Relaxed structures: I41/amd Sn(100) on F-43m InP(110)

4 cells of Sn(100) on 3 of InP(110), with [010] along [001]; the film is strained by +0.9% and −2.0% in the plane and +0.1% along its normal. The learned potential PET-MAD placed the film on the substrate, for up to three pairs of terminations. DFT then relaxed up to 6 Å on each side of the interface, with the rest of the substrate held and the rest of the film rigid, and the same atoms of each slab alone.

The strained slab of I41/amd Sn(100) alone (Sn32), relaxed in r2SCAN+rVV10:
32
Lattice="0 5.886 0 -12.4861 0 0 0 0 21.6" pbc="T T F"
Sn -11.679 0.933 6.557
Sn -8.555 0.931 6.56
Sn -5.434 0.931 6.558
Sn -2.314 0.934 6.556
Sn -11.657 3.876 6.574
Sn -8.537 3.875 6.57
Sn -5.417 3.875 6.576
Sn -2.293 3.877 6.577
Sn -9.996 0.923 9.304
Sn -6.872 0.925 9.303
Sn -3.754 0.925 9.299
Sn -0.633 0.925 9.302
Sn -10.187 3.868 9.313
Sn -7.065 3.867 9.31
Sn -3.947 3.868 9.316
Sn -0.826 3.868 9.317
Sn -11.859 0.924 12.263
Sn -8.737 0.924 12.263
Sn -5.615 0.924 12.263
Sn -2.494 0.924 12.263
Sn -11.434 3.867 12.267
Sn -8.313 3.867 12.267
Sn -5.191 3.867 12.267
Sn -2.07 3.867 12.267
Sn -10.039 0.928 15.029
Sn -6.917 0.928 15.029
Sn -3.796 0.928 15.029
Sn -0.674 0.928 15.029
Sn -10.181 3.872 15.044
Sn -7.06 3.872 15.044
Sn -3.938 3.872 15.044
Sn -0.817 3.872 15.044
